Relaxed structures: I4/mcm CuAl2(211) on P4/mmm CoPt(001)

2 cells of CuAl2(211) on 10 of CoPt(001), with [01-1] along [1-10]; the film is strained by −0.3% and −2.6% in the plane and +1.8% along its normal. The learned potential PET-MAD placed the film on the substrate, for up to three pairs of terminations. DFT then relaxed up to 6 Å on each side of the interface, with the rest of the substrate held and the rest of the film rigid, and the same atoms of each slab alone.

The interface (40 Al, 40 Co, 20 Cu and 40 Pt atoms), relaxed in r2SCAN+rVV10:
140
Lattice="-5.3438 5.3438 0 -8.0157 -5.3438 0 0 0 38.4" pbc="T T F"
Pt -6.68 -4.008 6.792
Pt -9.352 -1.336 6.792
Pt -6.68 -1.336 6.792
Pt -4.008 -1.336 6.792
Pt -9.352 1.336 6.792
Pt -6.68 1.336 6.792
Pt -4.008 1.336 6.792
Pt -1.336 1.336 6.792
Pt -6.68 4.008 6.792
Pt -4.008 4.008 6.792
Co -8.016 -2.672 8.647
Co -5.344 -2.672 8.647
Co -10.688 0 8.647
Co -8.016 0 8.647
Co -5.344 0 8.647
Co -2.672 0 8.647
Co 0 0 8.647
Co -8.016 2.672 8.647
Co -5.344 2.672 8.647
Co -2.672 2.672 8.647
Pt -6.68 -4.008 10.503
Pt -9.352 -1.336 10.503
Pt -6.68 -1.336 10.503
Pt -4.008 -1.336 10.503
Pt -9.352 1.336 10.503
Pt -6.68 1.336 10.503
Pt -4.008 1.336 10.503
Pt -1.336 1.336 10.503
Pt -6.68 4.008 10.503
Pt -4.008 4.008 10.503
Co -8.016 -2.672 12.359
Co -5.344 -2.672 12.359
Co -10.688 0 12.359
Co -8.016 0 12.359
Co -5.344 0 12.359
Co -2.672 0 12.359
Co 0 0 12.359
Co -8.016 2.672 12.359
Co -5.344 2.672 12.359
Co -2.672 2.672 12.359
Pt -6.68 -4.008 14.214
Pt -9.352 -1.336 14.214
Pt -6.68 -1.336 14.214
Pt -4.008 -1.336 14.214
Pt -9.352 1.336 14.214
Pt -6.68 1.336 14.214
Pt -4.008 1.336 14.214
Pt -1.336 1.336 14.214
Pt -6.68 4.008 14.214
Pt -4.008 4.008 14.214
Co -10.704 -2.653 16.04
Co -2.693 -0.015 16.038
Co -5.33 2.677 16.038
Co -7.98 -2.661 16.064
Co -5.337 -2.688 16.079
Co -13.318 0 16.05
Co -10.705 0.022 16.078
Co -8.038 0.001 16.072
Co -5.325 -0.022 16.056
Co -8.051 2.663 16.063
Pt -9.349 -3.996 17.818
Pt -6.683 4.001 17.835
Pt -9.367 -1.322 17.897
Pt -6.663 -1.34 17.928
Pt -6.671 1.325 17.866
Pt -4.005 1.333 17.874
Pt -4.013 4.005 17.942
Pt -6.679 -4.015 18.006
Pt -3.998 -1.329 17.981
Pt -9.364 1.342 17.992
Co -8.106 -2.63 19.695
Co -7.96 -0.017 19.685
Co -0.161 -0.018 19.69
Co -5.32 0.102 19.748
Co -2.588 0.082 19.698
Co -5.353 2.646 19.698
Co -2.667 2.583 19.683
Co -7.904 2.655 19.708
Co -5.363 -2.595 19.809
Co -10.706 -0.13 19.843
Al -6.82 -3.986 21.108
Al -3.899 -1.32 21.154
Al -9.239 1.293 21.181
Al -9.383 -1.523 21.338
Al -6.704 -1.225 21.348
Al -4.274 3.965 21.312
Al -3.844 1.318 21.424
Al -6.57 1.521 21.461
Cu -6.785 4.128 21.554
Cu -9.26 -3.998 21.787
Cu -5.322 -2.741 22.64
Cu -10.73 0.003 22.578
Cu -7.455 0.15 23.305
Cu -3.279 2.853 23.313
Al -7.36 -3.93 23.726
Al -3.374 -1.294 23.709
Al -5.637 4.008 23.819
Al -5.07 1.152 23.952
Al -9.129 -1.531 24.098
Al -1.966 1.022 24.332
Al -9.478 1.234 24.251
Al -6.121 -1.537 24.514
Cu -7.232 2.227 24.583
Cu -11.417 -0.502 24.771
Cu -1.999 -1.042 25.784
Cu -6.021 -3.713 25.872
Al -7.406 0.231 26.039
Al -3.372 2.781 25.978
Al -8.252 -2.629 26.375
Al -4.244 0.043 26.375
Al -13.097 -0.078 26.469
Al -9.089 2.594 26.469
Al -9.94 -0.202 26.779
Al -5.932 2.47 26.779
Cu -5.981 -1.657 26.995
Cu -1.974 1.015 26.995
Cu -9.981 -2.274 28.19
Cu -5.973 0.398 28.19
Al -6.038 -3.727 28.427
Al -2.03 -1.055 28.427
Al -8.195 1.479 28.723
Al -4.187 4.151 28.723
Al -7.706 -1.345 28.84
Al -3.699 1.327 28.84
Al -8.603 -4.135 29.121
Al -4.595 -1.463 29.121
Cu -9.954 -0.193 29.337
Cu -5.946 2.479 29.337
Cu -9.932 1.871 30.62
Cu -5.924 4.543 30.62
Al -9.81 -2.232 30.838
Al -5.803 0.44 30.838
Al -11.663 0.142 31.141
Al -7.655 2.814 31.141
Al -6.712 -2.235 31.228
Al -2.704 0.437 31.228
Al -8.422 0.047 31.306
Al -4.414 2.719 31.306
Cu -8.384 -3.985 31.654
Cu -4.376 -1.313 31.654

The strained slab of I4/mcm CuAl2(211) alone (40 Al and 20 Cu atoms), relaxed in r2SCAN+rVV10:
60
Lattice="-5.3438 5.3438 0 -8.0157 -5.3438 0 0 0 24" pbc="T T F"
Cu -7.578 -3.937 6.773
Cu -3.569 -1.265 6.772
Al -8.969 0.012 7.131
Al -4.96 2.683 7.13
Al -5.25 -2.992 7.234
Al -1.242 -0.321 7.232
Al -9.65 -2.746 7.311
Al -5.641 -0.075 7.312
Al -11.545 -0.364 7.584
Al -7.536 2.308 7.584
Cu -7.402 -1.79 7.79
Cu -3.393 0.882 7.79
Cu -7.389 0.255 9.049
Cu -3.382 2.926 9.05
Al -7.419 -3.813 9.278
Al -3.411 -1.142 9.278
Al -9.636 1.381 9.575
Al -5.628 4.053 9.574
Al -9.139 -1.439 9.71
Al -5.131 1.233 9.71
Al -5.977 -1.577 9.99
Al -1.969 1.095 9.99
Cu -11.378 -0.345 10.197
Cu -7.37 2.327 10.197
Cu -6.011 -3.661 11.432
Cu -2.003 -0.989 11.432
Al -7.368 0.259 11.639
Al -3.36 2.931 11.64
Al -8.242 -2.575 11.96
Al -4.234 0.097 11.96
Al -13.087 -0.024 12.053
Al -9.079 2.648 12.053
Al -9.929 -0.148 12.364
Al -5.922 2.524 12.364
Cu -5.971 -1.602 12.58
Cu -1.964 1.07 12.58
Cu -9.971 -2.22 13.774
Cu -5.963 0.452 13.774
Al -6.028 -3.673 14.012
Al -2.02 -1.001 14.012
Al -12.193 -1.138 14.307
Al -8.185 1.534 14.307
Al -7.696 -1.291 14.425
Al -3.688 1.381 14.425
Al -8.593 -4.08 14.706
Al -4.585 -1.409 14.706
Cu -9.944 -0.139 14.922
Cu -5.936 2.533 14.922
Cu -9.922 1.926 16.204
Cu -5.914 4.597 16.204
Al -9.8 -2.178 16.423
Al -5.793 0.494 16.423
Al -11.653 0.196 16.726
Al -7.645 2.868 16.726
Al -6.702 -2.181 16.813
Al -2.694 0.491 16.813
Al -8.412 0.101 16.891
Al -4.404 2.773 16.891
Cu -8.374 -3.931 17.239
Cu -4.366 -1.259 17.239
